Relaxed point defects in GaTaO4 (Pnc2)

Each is one defect in a periodic cell, named by the atoms that it adds and removes. Nearby atoms may have rearranged, and its site needn't be the most stable one. Unless it was free, the lattice is the bulk crystal's, which may come from another functional.

Mo in place of one Ga atom (Ga15MoO64Ta16, charge +3), loosely relaxed in r2SCAN:
96
Lattice="0 9.2737 -5.5755 0 9.2737 5.5755 9.8709 0 -5.5755" pbc="T T T"
O 9.019 8.249 -9.58
Ta 7.348 9.268 -9.129
Ga 9.857 11.603 -8.318
O 8.241 10.542 -8.053
O 8.247 5.927 -8.047
O 6.543 7.995 -8.025
O 5.789 10.539 -6.851
O 9.037 3.336 -6.841
O 5.801 5.893 -6.812
O 4.023 8.032 -6.83
O 8.992 8.009 -6.804
O 8.966 12.684 -6.835
Ta 7.399 6.945 -6.361
Ta 7.386 11.604 -6.394
Ga 4.936 4.637 -5.566
Mo 0 9.277 -5.568
Ga 4.924 9.291 -5.615
Ga 9.857 13.936 -5.613
Ga 4.937 13.911 -5.507
O 6.574 3.6 -5.258
O 3.297 5.675 -5.258
O 8.27 5.66 -5.263
O 6.542 8.245 -5.267
O 3.255 10.298 -5.281
O 8.246 10.326 -5.27
O 6.562 12.884 -5.258
O 8.247 15.007 -5.279
O 8.305 1.071 -5.241
O 1.566 8.207 -5.243
O 4.05 8.207 -4.061
O 8.976 12.889 -4.078
O 4.04 3.568 -4.024
O 9.01 3.558 -4.03
O 5.832 5.708 -4.024
O 8.99 8.208 -4.003
O 0.852 10.3 -4.005
O 5.789 10.357 -4.041
O 4.065 12.826 -4.033
O 5.807 14.996 -4.033
Ta 2.434 4.642 -3.604
Ta 7.438 4.634 -3.604
Ta 2.525 9.281 -3.554
Ta 7.384 9.298 -3.634
Ta 2.471 13.875 -3.609
Ta 7.402 13.946 -3.607
Ga 4.953 2.314 -2.855
Ga 4.919 6.961 -2.852
Ga 9.828 11.649 -2.923
Ga 4.943 11.602 -2.786
Ga 4.929 16.219 -2.786
Ga 0.014 6.945 -2.742
O 3.287 1.274 -2.474
O 1.609 3.312 -2.464
O 6.557 3.367 -2.492
O 3.315 5.907 -2.491
O 8.264 5.965 -2.464
O 1.632 8.006 -2.479
O 6.585 8.001 -2.473
O 8.272 10.549 -2.489
O 1.625 12.622 -2.472
O 6.58 12.652 -2.465
O 3.291 15.169 -2.465
O 3.329 10.554 -2.45
O 0.905 5.864 -1.26
O 4.082 8.009 -1.274
O 5.847 10.516 -1.255
O 0.834 15.212 -1.267
O 4.107 3.416 -1.218
O 5.766 5.859 -1.219
O 0.879 10.539 -1.229
O 4.07 12.655 -1.237
O 0.829 1.148 -1.11
O 9.04 8.13 -1.106
Ta 2.589 2.399 -0.857
Ta 7.283 6.877 -0.857
Ta 7.383 11.641 -0.859
Ta 2.488 16.181 -0.859
Ta 2.485 6.944 -0.818
Ta 2.472 11.603 -0.785
Ga 0.014 4.611 -0.038
Ga 0 9.275 -0.012
Ga 4.948 9.257 -0.039
O 1.623 3.54 0.296
O 3.31 5.664 0.318
O 1.624 8.222 0.305
O 6.616 8.251 0.295
O 3.329 10.303 0.309
O 1.601 12.889 0.311
O 0.897 5.66 1.493
O 4.083 8.192 1.536
O 5.821 10.341 1.514
O 0.862 14.993 1.543
O 0.882 10.341 1.572
Ta 2.487 9.252 1.941
Ga 0.045 6.896 2.647
O 1.598 7.999 3.086

Mo in place of one Ga atom (Ga15MoO64Ta16, charge +1, atomic moments summing to 1.9 μB), loosely relaxed in r2SCAN:
96
Lattice="0 9.2737 -5.5755 0 9.2737 5.5755 9.8709 0 -5.5755" pbc="T T T"
O 8.998 8.227 -9.581
Ta 7.344 9.306 -9.165
Ga 9.862 11.607 -8.338
O 8.247 5.921 -8.054
O 8.245 10.547 -8.053
O 6.559 7.997 -8.049
O 9.002 3.384 -6.829
O 5.814 5.887 -6.823
O 4.071 8.021 -6.83
O 9 8.014 -6.808
O 5.81 10.53 -6.833
O 8.985 12.667 -6.82
Ta 7.404 6.952 -6.386
Ta 7.397 11.597 -6.388
Ga 4.942 9.278 -5.606
Ga 4.936 13.912 -5.56
Ga 9.869 13.92 -5.591
Mo -0.001 9.275 -5.538
O 6.556 3.6 -5.265
O 3.315 5.675 -5.264
O 8.254 5.674 -5.265
O 6.562 8.237 -5.269
O 3.302 10.312 -5.267
O 8.249 10.319 -5.267
O 6.56 12.879 -5.267
O 8.25 14.973 -5.268
O 8.158 1.088 -5.247
O 1.712 8.188 -5.249
O 4.054 3.573 -4.031
O 9.005 3.57 -4.026
O 5.818 5.703 -4.031
O 4.098 8.212 -4.022
O 8.994 8.208 -4.012
O 0.873 10.324 -4.005
O 5.808 10.351 -4.045
O 4.059 12.837 -4.041
O 8.989 12.858 -4.044
O 5.813 14.986 -4.042
Ta 2.458 4.644 -3.61
Ta 7.413 4.633 -3.61
Ta 2.526 9.244 -3.59
Ta 7.396 9.281 -3.614
Ta 2.467 13.896 -3.611
Ta 7.406 13.926 -3.611
Ga 4.93 2.331 -2.807
Ga 0.009 6.942 -2.762
Ga 4.941 6.944 -2.807
Ga 4.929 11.592 -2.805
Ga 9.861 11.617 -2.827
Ga 4.943 16.229 -2.805
O 3.306 1.276 -2.476
O 1.627 3.352 -2.475
O 6.561 3.36 -2.483
O 3.312 5.914 -2.482
O 8.246 5.924 -2.475
O 1.628 8.001 -2.479
O 6.566 7.999 -2.476
O 3.313 10.55 -2.474
O 8.254 10.553 -2.484
O 1.625 12.627 -2.478
O 6.55 12.647 -2.492
O 3.322 15.175 -2.492
O 4.062 8.016 -1.256
O 5.8 10.526 -1.255
O 0.87 15.164 -1.255
O 0.876 1.254 -1.216
O 4.079 3.393 -1.24
O 0.886 5.881 -1.246
O 5.793 5.881 -1.241
O 8.995 8.022 -1.213
O 0.872 10.534 -1.233
O 4.058 12.66 -1.247
Ta 7.378 11.625 -0.855
Ta 2.494 16.197 -0.855
Ta 2.513 2.348 -0.829
Ta 7.358 6.929 -0.829
Ta 2.474 6.951 -0.813
Ta 2.468 11.596 -0.81
Ga 0.002 4.629 -0.016
Ga 0 9.274 -0.004
Ga 4.93 9.269 -0.031
Ga 4.936 13.911 -0.011
O 1.621 3.575 0.307
O 3.311 5.67 0.308
O 1.621 8.23 0.307
O 6.568 8.236 0.309
O 3.31 10.311 0.307
O 1.617 12.875 0.31
O 0.883 5.691 1.529
O 4.063 8.198 1.532
O 0.867 14.981 1.547
O 0.878 10.341 1.562
O 5.772 10.337 1.553
Ta 2.475 9.268 1.961
Ga 0.012 6.93 2.746
O 1.618 7.995 3.091

Mo in place of one Ga atom (Ga15MoO64Ta16, charge -1), loosely relaxed in r2SCAN:
96
Lattice="0 9.2737 -5.5755 0 9.2737 5.5755 9.8709 0 -5.5755" pbc="T T T"
Mo 9.865 9.273 -10.841
O 9.13 8.056 -9.429
Ta 7.567 9.315 -9.33
Ga 9.794 11.743 -8.261
O 6.641 8.012 -8.096
O 8.257 5.864 -8.028
O 8.214 10.569 -8.043
O 8.974 3.428 -6.829
O 4.092 8.024 -6.823
O 5.762 10.535 -6.766
O 8.962 12.692 -6.771
O 9.036 7.997 -6.741
Ta 7.393 7.011 -6.448
Ta 7.357 11.562 -6.394
Ga 9.829 4.656 -5.55
Ga 4.904 9.251 -5.53
Ga 9.869 9.276 -5.538
O 8.186 1.235 -5.298
O 6.536 3.638 -5.267
O 3.328 5.643 -5.267
O 8.206 5.715 -5.27
O 1.681 8.047 -5.291
O 6.567 8.243 -5.254
O 3.248 10.3 -5.287
O 8.239 10.319 -5.259
O 6.55 12.877 -5.282
O 8.271 14.958 -5.256
O 4.037 12.825 -4.067
O 5.83 15.003 -4.069
O 4.091 3.542 -4.034
O 8.964 3.654 -4
O 5.773 5.74 -4.035
O 4.074 8.246 -4.002
O 9.003 8.23 -3.962
O 5.799 10.353 -4.033
O 8.989 12.835 -4.022
O 0.74 10.497 -3.858
Ta 2.303 9.239 -3.749
Ta 2.516 4.595 -3.607
Ta 7.349 4.686 -3.608
Ta 7.393 9.282 -3.602
Ta 2.46 13.91 -3.628
Ta 7.407 13.918 -3.629
Ga 4.953 2.269 -2.811
Ga 4.911 7.012 -2.815
Ga 4.862 11.548 -2.821
Ga 9.852 11.598 -2.761
Ga 5.005 16.279 -2.82
Ga 0.074 6.809 -2.683
O 3.295 1.269 -2.466
O 1.62 3.337 -2.477
O 6.553 3.366 -2.482
O 3.313 5.915 -2.482
O 8.245 5.943 -2.476
O 1.653 7.986 -2.465
O 6.569 8.01 -2.466
O 3.226 10.542 -2.52
O 8.228 10.57 -2.483
O 1.61 12.688 -2.454
O 6.5 12.65 -2.535
O 3.365 15.178 -2.533
O 4.054 3.394 -1.265
O 5.811 5.882 -1.266
O 4.062 12.653 -1.264
O 0.892 15.127 -1.254
O 5.802 15.175 -1.265
O 0.906 5.861 -1.195
O 4.104 8.018 -1.19
O 5.773 10.53 -1.247
O 0.83 10.555 -1.168
O 0.849 1.267 -1.148
O 9.015 8.014 -1.148
Ta 2.473 11.543 -0.872
Ta 7.328 11.673 -0.893
Ta 2.535 16.158 -0.891
Ta 2.46 2.35 -0.83
Ta 7.401 6.929 -0.832
Ta 2.512 6.991 -0.818
Ga 4.932 13.915 -0.053
Ga 4.933 4.637 -0.023
Ga 4.963 9.304 0.047
Ga 0.037 13.899 0.024
O 1.595 3.596 0.319
O 3.317 5.675 0.295
O 1.627 8.233 0.316
O 6.617 8.255 0.286
O 3.297 10.31 0.322
O 1.659 12.84 0.305
O 4.067 8.201 1.542
O 0.877 5.719 1.553
O 0.863 10.324 1.612
O 5.791 10.308 1.576
O 0.902 14.901 1.575
Ta 2.472 9.271 1.972
Ga 0.014 6.954 2.814
O 1.638 7.985 3.093

Mo in place of one Ga atom (Ga15MoO64Ta16, charge -3), loosely relaxed in r2SCAN:
96
Lattice="0 9.2737 -5.5755 0 9.2737 5.5755 9.8709 0 -5.5755" pbc="T T T"
O 9.047 7.866 -9.46
Ta 7.669 9.262 -9.373
Ga 9.797 11.749 -8.271
O 6.651 7.977 -8.068
O 8.251 5.805 -8.006
O 8.238 10.562 -8.03
O 8.977 3.417 -6.837
O 4.089 8.014 -6.83
O 5.764 10.503 -6.761
O 8.976 12.676 -6.776
O 9.034 7.991 -6.717
Ta 7.387 7.018 -6.472
Ta 7.361 11.524 -6.429
Ga 9.825 4.646 -5.561
Ga 4.887 9.215 -5.501
O 8.22 1.238 -5.303
O 6.535 3.626 -5.279
O 8.198 5.7 -5.276
O 1.665 8.022 -5.295
O 3.273 10.305 -5.278
O 8.236 10.309 -5.252
O 6.548 12.847 -5.304
O 8.25 14.902 -5.275
O 6.567 8.225 -5.242
Mo 0 9.262 -5.226
O 4.044 12.823 -4.069
O 5.825 14.982 -4.067
O 4.102 3.526 -4.043
O 8.968 3.655 -4.013
O 5.768 5.732 -4.043
O 4.054 8.214 -4.024
O 9.003 8.22 -3.973
O 5.799 10.332 -4.024
O 8.998 12.808 -4.024
O 0.831 10.663 -3.893
Ta 2.207 9.264 -3.788
Ta 2.529 4.579 -3.625
Ta 7.344 4.679 -3.627
Ta 7.396 9.267 -3.604
Ta 2.46 13.904 -3.649
Ta 7.41 13.903 -3.649
Ga 4.974 2.239 -2.832
Ga 4.899 7.018 -2.831
Ga 4.854 11.531 -2.824
Ga 9.865 11.591 -2.75
Ga 5.017 16.277 -2.821
Ga 0.075 6.779 -2.693
O 6.505 12.625 -2.551
O 3.366 15.178 -2.55
O 3.312 1.257 -2.464
O 1.633 3.348 -2.491
O 6.56 3.352 -2.495
O 3.311 5.907 -2.492
O 8.24 5.911 -2.493
O 6.56 8.002 -2.464
O 8.236 10.549 -2.486
O 3.222 10.555 -2.493
O 1.633 7.97 -2.449
O 1.622 12.724 -2.433
O 4.062 3.393 -1.288
O 5.811 5.867 -1.288
O 5.779 10.514 -1.253
O 4.08 12.647 -1.26
O 0.889 15.113 -1.259
O 5.791 15.158 -1.262
O 0.872 1.318 -1.21
O 0.895 5.855 -1.2
O 9.003 7.94 -1.211
O 4.106 8.027 -1.183
O 0.839 10.54 -1.149
Ta 2.486 11.519 -0.893
Ta 7.334 11.652 -0.896
Ta 2.528 16.149 -0.897
Ta 2.459 2.324 -0.834
Ta 7.416 6.935 -0.836
Ta 2.51 7.008 -0.847
Ga 4.938 4.63 -0.055
Ga 4.936 13.906 -0.063
Ga 0 9.269 0.041
Ga 0.041 13.879 0.019
Ga 4.98 9.313 0.079
O 1.619 3.63 0.297
O 3.323 5.683 0.274
O 1.632 8.224 0.325
O 6.595 8.226 0.295
O 3.3 10.306 0.335
O 1.67 12.83 0.3
O 3.334 14.905 0.296
O 0.873 5.725 1.55
O 5.818 10.319 1.548
O 4.068 8.198 1.552
O 0.867 10.314 1.603
O 0.904 14.876 1.563
Ta 2.473 9.268 1.974
Ga 0.005 6.944 2.816
O 1.634 7.981 3.089

Mo in place of one Ga atom (Ga15MoO64Ta16, charge -2, atomic moments summing to 0.9 μB), loosely relaxed in r2SCAN:
96
Lattice="0 9.2737 -5.5755 0 9.2737 5.5755 9.8709 0 -5.5755" pbc="T T T"
Mo 9.865 9.276 -10.824
O 9.088 7.982 -9.417
Ta 7.615 9.301 -9.345
Ga 9.797 11.752 -8.257
O 6.646 8.001 -8.086
O 8.251 5.838 -8.013
O 8.224 10.571 -8.034
O 8.973 3.429 -6.828
O 4.093 8.027 -6.825
O 5.762 10.526 -6.759
O 8.965 12.692 -6.764
O 9.034 7.994 -6.722
Ta 7.387 7.016 -6.456
Ta 7.357 11.551 -6.405
Ga 9.825 4.657 -5.549
Ga 4.898 9.24 -5.513
Ga 9.868 9.276 -5.533
O 8.201 1.24 -5.308
O 6.534 3.636 -5.272
O 3.33 5.644 -5.271
O 8.2 5.712 -5.271
O 1.666 8.043 -5.305
O 3.26 10.304 -5.283
O 8.236 10.318 -5.254
O 6.547 12.867 -5.288
O 8.262 14.935 -5.26
O 6.568 8.239 -5.246
O 4.037 12.828 -4.067
O 5.83 14.999 -4.068
O 4.096 3.542 -4.039
O 8.962 3.657 -4
O 5.769 5.739 -4.04
O 4.065 8.235 -4.011
O 9.002 8.23 -3.966
O 5.799 10.348 -4.026
O 8.995 12.828 -4.017
Ta 2.255 9.253 -3.764
O 0.78 10.57 -3.845
Ta 2.522 4.596 -3.611
Ta 7.344 4.686 -3.613
Ta 7.394 9.279 -3.598
Ta 2.458 13.915 -3.634
Ta 7.408 13.913 -3.635
Ga 4.96 2.262 -2.818
Ga 4.906 7.018 -2.819
Ga 4.857 11.545 -2.821
Ga 9.862 11.598 -2.752
Ga 5.009 16.281 -2.82
Ga 0.07 6.799 -2.679
O 3.303 1.271 -2.464
O 1.628 3.352 -2.481
O 6.554 3.362 -2.485
O 3.312 5.919 -2.484
O 8.237 5.928 -2.481
O 1.643 7.983 -2.457
O 6.563 8.009 -2.464
O 3.221 10.552 -2.51
O 8.231 10.568 -2.484
O 6.499 12.645 -2.541
O 3.366 15.183 -2.54
O 1.615 12.714 -2.439
O 4.058 3.401 -1.276
O 5.807 5.879 -1.276
O 4.069 12.655 -1.262
O 0.894 15.124 -1.252
O 5.795 15.173 -1.262
O 0.867 1.311 -1.187
O 0.902 5.862 -1.188
O 4.104 8.028 -1.182
O 8.999 7.969 -1.186
O 5.773 10.527 -1.25
O 0.832 10.559 -1.149
Ta 2.478 11.539 -0.879
Ta 7.329 11.67 -0.895
Ta 2.536 16.16 -0.892
Ta 2.456 2.345 -0.824
Ta 7.407 6.936 -0.825
Ta 2.51 7.003 -0.828
Ga 4.933 13.914 -0.055
Ga 4.933 4.638 -0.037
Ga 0.04 13.897 0.027
Ga 4.969 9.315 0.064
O 1.604 3.619 0.315
O 3.319 5.686 0.289
O 1.629 8.235 0.321
O 6.605 8.251 0.292
O 3.297 10.315 0.33
O 1.664 12.842 0.304
O 4.065 8.205 1.549
O 0.872 5.726 1.559
O 0.864 10.323 1.608
O 5.799 10.318 1.566
O 0.904 14.897 1.576
Ta 2.471 9.275 1.977
Ga 0.004 6.954 2.823
O 1.635 7.986 3.092

Mo in place of one Ga atom (Ga15MoO64Ta16, atomic moments summing to 2.8 μB), loosely relaxed in r2SCAN:
96
Lattice="0 9.2737 -5.5755 0 9.2737 5.5755 9.8709 0 -5.5755" pbc="T T T"
O 8.955 8.169 -9.55
Ta 7.37 9.285 -9.167
Ga 9.864 11.621 -8.335
O 8.241 5.905 -8.044
O 6.55 7.996 -8.042
O 8.25 10.546 -8.049
O 9.002 3.388 -6.821
O 4.071 8.022 -6.826
O 8.995 8.011 -6.805
O 5.811 10.524 -6.817
O 8.99 12.661 -6.812
Ta 7.399 6.951 -6.388
Ta 7.395 11.587 -6.39
Ga 4.939 9.27 -5.588
Ga 9.867 13.918 -5.585
Mo 0.001 9.274 -5.517
O 6.55 3.595 -5.273
O 3.32 5.68 -5.273
O 8.249 5.672 -5.267
O 6.562 8.231 -5.264
O 3.313 10.316 -5.264
O 8.249 10.316 -5.266
O 6.556 12.87 -5.271
O 8.24 14.951 -5.27
O 8.143 1.088 -5.238
O 1.729 8.185 -5.238
O 4.06 3.574 -4.042
O 9.001 3.571 -4.028
O 5.812 5.701 -4.041
O 4.1 8.224 -4.01
O 8.994 8.206 -4.036
O 5.821 10.349 -4.037
O 0.916 10.382 -3.975
O 4.062 12.839 -4.041
O 8.995 12.851 -4.034
O 5.81 14.983 -4.043
Ta 2.47 4.649 -3.617
Ta 7.399 4.628 -3.617
Ta 2.5 9.263 -3.592
Ta 7.406 9.274 -3.605
Ta 2.468 13.9 -3.62
Ta 7.405 13.923 -3.62
Ga 4.932 2.328 -2.807
Ga 0.007 6.93 -2.76
Ga 4.939 6.948 -2.805
Ga 9.863 6.939 -2.813
Ga 4.934 11.592 -2.806
Ga 4.938 16.23 -2.806
O 3.322 1.28 -2.483
O 6.563 3.35 -2.485
O 1.637 3.379 -2.487
O 3.309 5.923 -2.484
O 8.237 5.896 -2.487
O 1.622 8.002 -2.473
O 6.551 7.995 -2.483
O 3.322 10.552 -2.466
O 8.259 10.55 -2.48
O 1.631 12.642 -2.469
O 6.552 12.642 -2.496
O 3.32 15.18 -2.496
O 0.913 1.307 -1.286
O 4.078 3.399 -1.259
O 5.796 5.874 -1.261
O 8.96 7.968 -1.284
O 5.8 10.526 -1.25
O 5.81 15.159 -1.25
O 0.881 5.887 -1.237
O 4.061 8.022 -1.241
O 0.877 10.536 -1.23
O 4.061 12.662 -1.25
O 0.87 15.159 -1.247
Ta 7.385 11.618 -0.854
Ta 2.486 16.204 -0.854
Ta 2.496 2.332 -0.83
Ta 7.377 6.945 -0.83
Ta 2.475 6.96 -0.815
Ta 2.471 11.598 -0.811
Ga 0.003 4.63 -0.008
Ga 4.936 4.638 -0.015
Ga 0 9.274 -0.009
Ga 4.932 9.276 -0.012
Ga 4.935 13.911 -0.019
O 1.632 3.598 0.306
O 3.315 5.678 0.305
O 1.622 8.233 0.309
O 6.558 8.232 0.311
O 3.309 10.316 0.312
O 1.621 12.877 0.307
O 0.878 5.699 1.541
O 4.051 8.201 1.539
O 0.879 10.344 1.54
O 0.869 14.979 1.548
O 5.771 10.325 1.564
Ta 2.465 9.276 1.971
Ga 0.009 11.609 2.766
O 1.614 7.998 3.094

Mo in place of one Ga atom (Ga15MoO64Ta16, charge +2, atomic moments summing to 0.9 μB), loosely relaxed in r2SCAN:
96
Lattice="0 9.2737 -5.5755 0 9.2737 5.5755 9.8709 0 -5.5755" pbc="T T T"
O 9.014 8.239 -9.605
Ta 7.347 9.283 -9.16
Ga 9.856 11.601 -8.332
O 8.246 5.923 -8.056
O 8.236 10.54 -8.064
O 6.553 7.998 -8.044
O 9.022 3.351 -6.845
O 5.809 5.89 -6.822
O 4.045 8.019 -6.827
O 8.994 8.011 -6.816
O 5.786 10.535 -6.849
O 8.968 12.672 -6.836
Ta 7.401 6.949 -6.376
Ta 7.381 11.6 -6.397
Mo 0.026 9.295 -5.561
Ga 4.932 9.278 -5.612
Ga 9.862 9.274 -5.584
Ga 9.856 13.92 -5.608
Ga 4.949 13.948 -5.539
O 6.561 3.59 -5.268
O 3.304 5.666 -5.258
O 8.256 5.662 -5.271
O 6.552 8.24 -5.274
O 3.276 10.302 -5.276
O 8.241 10.324 -5.277
O 6.556 12.884 -5.269
O 8.241 14.983 -5.273
O 1.636 8.183 -5.247
O 5.796 10.354 -4.054
O 4.054 12.833 -4.052
O 8.976 12.877 -4.076
O 4.042 3.563 -4.026
O 9.002 3.553 -4.04
O 5.821 5.695 -4.037
O 4.076 8.2 -4.041
O 8.985 8.208 -4.02
O 0.867 10.303 -3.994
O 5.805 14.993 -4.033
Ta 2.442 4.638 -3.608
Ta 7.423 4.629 -3.611
Ta 2.532 9.249 -3.569
Ta 7.385 9.288 -3.624
Ta 2.462 13.893 -3.611
Ta 7.396 13.94 -3.613
Ga 9.832 11.653 -2.899
Ga 4.943 2.313 -2.845
Ga 0.007 6.944 -2.759
Ga 4.938 6.938 -2.819
Ga 4.93 11.599 -2.808
Ga 4.934 16.228 -2.791
O 3.282 1.278 -2.465
O 1.616 3.321 -2.46
O 6.553 3.358 -2.494
O 3.309 5.904 -2.486
O 8.254 5.933 -2.48
O 1.622 7.997 -2.479
O 6.565 7.999 -2.485
O 3.318 10.551 -2.466
O 8.272 10.551 -2.498
O 1.622 12.621 -2.479
O 6.562 12.644 -2.489
O 3.308 15.172 -2.482
O 0.89 5.869 -1.253
O 4.056 8.017 -1.268
O 5.816 10.517 -1.27
O 0.862 15.169 -1.261
O 4.105 3.424 -1.227
O 5.789 5.886 -1.243
O 9.002 8.042 -1.183
O 0.872 10.536 -1.227
O 4.061 12.659 -1.246
O 0.847 1.19 -1.098
Ta 7.374 11.625 -0.867
Ta 2.488 16.177 -0.855
Ta 2.589 2.402 -0.836
Ta 2.468 6.949 -0.818
Ta 7.351 6.925 -0.844
Ta 2.468 11.6 -0.804
Ga 0.001 4.619 -0.028
Ga 4.932 9.262 -0.045
Ga 4.938 13.907 -0.004
O 1.615 3.557 0.296
O 3.304 5.672 0.311
O 1.617 8.23 0.309
O 6.573 8.233 0.304
O 3.315 10.309 0.308
O 8.207 10.32 0.289
O 1.604 12.874 0.314
O 0.883 5.681 1.52
O 4.069 8.198 1.538
O 5.794 10.333 1.525
O 0.862 14.98 1.547
O 0.873 10.341 1.582
Ta 2.479 9.257 1.949
Ga 0.017 6.932 2.722
O 1.61 8.002 3.095

Pd in place of one Ga atom (Ga15O64PdTa16, charge -1, atomic moments summing to 1.9 μB), loosely relaxed in r2SCAN:
96
Lattice="0 9.2737 -5.5755 0 9.2737 5.5755 9.8709 0 -5.5755" pbc="T T T"
O 8.919 8.122 -9.508
Ta 7.403 9.275 -9.178
Ga 9.862 11.627 -8.338
O 8.24 5.889 -8.036
O 6.544 7.997 -8.035
O 8.254 10.541 -8.034
O 9.012 3.392 -6.822
O 4.068 8.024 -6.823
O 8.995 8.01 -6.796
O 5.811 10.521 -6.797
O 8.994 12.653 -6.806
Ta 7.396 6.957 -6.395
Ta 7.395 11.578 -6.384
Pd 0.001 9.274 -5.551
Ga 4.935 9.263 -5.565
Ga 9.869 13.914 -5.584
O 6.55 3.599 -5.292
O 8.245 5.674 -5.274
O 6.566 8.23 -5.255
O 3.32 10.319 -5.264
O 8.252 10.313 -5.258
O 6.555 12.872 -5.278
O 8.24 14.943 -5.273
O 8.088 1.126 -5.194
O 1.784 8.148 -5.194
O 4.069 3.574 -4.048
O 9.002 3.576 -4.029
O 5.803 5.701 -4.048
O 4.117 8.247 -3.986
O 8.995 8.201 -4.049
O 5.84 10.351 -4.03
O 4.061 12.834 -4.046
O 8.995 12.848 -4.035
O 5.811 14.989 -4.046
O 0.953 10.429 -3.934
Ta 7.386 4.618 -3.632
Ta 2.486 4.658 -3.631
Ta 2.469 9.274 -3.603
Ta 7.417 9.264 -3.59
Ta 2.473 13.9 -3.623
Ta 7.398 13.923 -3.622
Ga 4.936 2.321 -2.804
Ga 0.009 6.92 -2.762
Ga 9.847 6.926 -2.812
Ga 4.936 6.954 -2.804
Ga 4.936 11.583 -2.803
Ga 4.935 16.24 -2.803
O 3.334 1.283 -2.485
O 6.568 3.339 -2.488
O 1.651 3.409 -2.498
O 3.305 5.936 -2.487
O 8.221 5.865 -2.497
O 1.618 8.007 -2.459
O 6.539 7.992 -2.486
O 3.328 10.55 -2.46
O 8.267 10.557 -2.481
O 6.545 12.646 -2.507
O 1.632 12.659 -2.461
O 3.327 15.176 -2.506
O 8.911 7.94 -1.361
O 4.084 3.4 -1.272
O 5.788 5.874 -1.273
O 4.065 12.661 -1.252
O 5.807 15.161 -1.252
O 0.878 5.895 -1.232
O 4.061 8.026 -1.22
O 0.877 10.538 -1.222
O 5.804 10.524 -1.247
O 0.859 15.156 -1.247
Ta 7.403 11.604 -0.855
Ta 2.469 16.218 -0.855
Ta 2.488 2.328 -0.828
Ta 7.383 6.948 -0.828
Ta 2.477 6.972 -0.809
Ta 2.475 11.591 -0.82
Ga 0.002 4.635 -0.009
Ga 4.936 4.637 -0.03
Ga 0 9.274 -0.012
Ga 4.937 9.286 0.011
Ga 4.936 13.911 -0.031
O 1.631 3.606 0.301
O 3.316 5.677 0.299
O 1.618 8.235 0.317
O 6.55 8.23 0.312
O 3.304 10.318 0.32
O 1.626 12.875 0.301
O 3.321 14.949 0.284
O 0.877 5.701 1.54
O 4.031 8.198 1.546
O 0.876 10.349 1.526
O 0.869 14.973 1.546
O 5.754 10.302 1.589
Ta 2.454 9.286 1.985
Ga 0.024 11.623 2.763
O 1.605 7.992 3.094
O 0.961 10.607 4.212

Pd in place of one Ga atom (Ga15O64PdTa16, charge +1), loosely relaxed in r2SCAN:
96
Lattice="0 9.2737 -5.5755 0 9.2737 5.5755 9.8709 0 -5.5755" pbc="T T T"
Pd 9.87 9.274 -11.034
O 8.978 8.199 -9.605
Ta 7.335 9.31 -9.16
Ga 9.854 11.615 -8.34
O 8.248 5.922 -8.057
O 6.557 7.996 -8.055
O 8.248 10.551 -8.058
O 8.998 3.377 -6.817
O 5.816 5.886 -6.82
O 4.069 8.018 -6.824
O 8.999 8.014 -6.83
O 5.818 10.523 -6.843
O 8.985 12.67 -6.815
Ta 7.405 6.947 -6.387
Ta 7.4 11.598 -6.385
Ga 4.95 9.277 -5.61
Ga 4.935 13.911 -5.573
Ga 9.867 13.92 -5.583
O 8.206 1.043 -5.262
O 6.563 3.596 -5.261
O 3.306 5.677 -5.261
O 8.254 5.675 -5.262
O 1.663 8.234 -5.266
O 6.561 8.231 -5.271
O 3.318 10.308 -5.258
O 8.248 10.316 -5.271
O 6.554 12.867 -5.259
O 8.241 14.959 -5.264
O 4.053 3.575 -4.03
O 9 3.571 -4.025
O 5.817 5.699 -4.03
O 4.071 8.181 -4.035
O 8.995 8.208 -4.033
O 0.89 10.346 -4.027
O 5.806 10.336 -4.043
O 4.062 12.843 -4.031
O 8.989 12.851 -4.033
O 5.809 14.979 -4.032
Ta 2.456 4.632 -3.599
Ta 7.415 4.644 -3.599
Ta 2.535 9.239 -3.585
Ta 7.401 9.27 -3.609
Ta 2.467 13.902 -3.61
Ta 7.403 13.92 -3.609
Ga 4.926 2.346 -2.789
Ga 0.016 6.933 -2.766
Ga 4.944 6.928 -2.788
Ga 4.936 11.592 -2.807
Ga 9.859 11.591 -2.813
Ga 4.934 16.228 -2.806
O 3.315 1.276 -2.474
O 1.62 3.338 -2.472
O 6.561 3.369 -2.475
O 3.31 5.903 -2.474
O 8.251 5.936 -2.471
O 1.624 7.994 -2.485
O 6.555 7.998 -2.473
O 3.315 10.549 -2.479
O 8.244 10.551 -2.484
O 1.623 12.624 -2.483
O 6.558 12.637 -2.477
O 3.312 15.184 -2.476
O 4.052 8.021 -1.266
O 0.873 10.533 -1.255
O 0.877 1.239 -1.237
O 4.065 3.388 -1.234
O 0.886 5.875 -1.241
O 5.807 5.886 -1.234
O 8.993 8.035 -1.238
O 5.802 10.528 -1.249
O 4.055 12.661 -1.244
O 0.874 15.169 -1.243
Ta 2.487 2.319 -0.814
Ta 2.469 6.948 -0.81
Ta 7.383 6.957 -0.812
Ta 2.467 11.601 -0.813
Ta 7.386 11.616 -0.847
Ta 2.485 16.205 -0.846
Ga 0.003 4.627 -0.006
Ga 0 9.274 -0.02
Ga 4.92 9.268 -0.038
Ga 4.935 13.911 -0.005
O 1.628 3.587 0.311
O 3.315 5.679 0.317
O 1.622 8.232 0.303
O 6.551 8.242 0.316
O 3.31 10.316 0.304
O 1.615 12.872 0.312
O 0.882 5.696 1.541
O 4.065 8.212 1.534
O 0.877 10.341 1.542
O 5.797 10.367 1.541
O 0.87 14.979 1.548
Ta 2.469 9.277 1.966
Ga 0.012 6.957 2.761
O 1.627 7.995 3.09
